Relaxed structures from a DFT study of one Li atom on free-standing graphene with a single C vacancy whose 3 rim atoms are replaced by N

They can include metastable forms and reference structures, such as a clean host or a free molecule. Learned potentials proposed many of the starting structures, and made any amorphous part.

A slab (C68LiN3), relaxed in r2SCAN+rVV10:
72
Lattice="14.7285 0 0 -7.3642 12.7552 0 0 0 14" pbc="T T F"
C 7.363 0.002 6.329
C -2.457 5.671 6.322
C -0.001 5.678 6.31
C 2.455 5.671 6.328
C -1.23 6.38 6.291
C 1.228 6.38 6.294
C 3.682 6.377 6.338
C 11.044 6.377 6.332
C -3.683 7.793 6.327
C -1.229 7.795 6.268
C 1.226 7.795 6.269
C 3.68 7.792 6.329
C -2.455 8.502 6.293
C -0.001 8.504 6.259
C 2.452 8.501 6.294
C -2.448 9.916 6.313
C -0.001 9.921 6.267
C 2.446 9.916 6.31
C -1.226 10.63 6.292
C 1.224 10.63 6.29
C -1.226 12.048 6.324
C 1.224 12.047 6.32
C 4.913 0 6.383
C 9.813 0 6.375
C 4.897 1.415 6.42
C 7.363 1.418 6.362
C 9.83 1.415 6.41
C 6.129 2.125 6.388
C 8.597 2.126 6.382
C 3.674 3.534 6.422
C 6.135 3.542 6.395
C 8.592 3.542 6.39
C 11.053 3.534 6.411
C -1.228 3.562 6.425
C 1.226 3.562 6.43
C 4.904 4.246 6.393
C 9.822 4.246 6.384
C -2.458 4.256 6.376
C -0.001 4.267 6.385
C 2.456 4.256 6.384
C 7.363 4.252 6.391
C 4.909 5.669 6.371
C 7.363 5.671 6.398
C 9.817 5.669 6.365
C 6.138 6.384 6.394
C 8.587 6.384 6.392
C 6.14 7.806 6.424
C 8.586 7.806 6.423
C -4.909 8.5 6.385
C 4.906 8.5 6.386
C -4.894 9.912 6.433
C 4.892 9.911 6.431
C -3.671 10.622 6.389
C 3.668 10.622 6.385
C -3.667 12.037 6.433
C 3.665 12.037 6.425
C 3.65 2.108 6.482
C 11.076 2.108 6.471
C 7.363 8.539 6.484
C 2.416 1.396 6.598
C 12.31 1.396 6.589
C -1.186 2.155 6.595
C 1.183 2.156 6.6
C 7.363 9.964 6.598
C -6.092 10.653 6.602
C 6.088 10.652 6.599
C -4.907 12.704 6.602
C 4.905 12.704 6.593
N -0.001 1.542 6.769
N -6.031 11.985 6.77
N 6.027 11.984 6.765
Li 14.724 -0.001 7.741
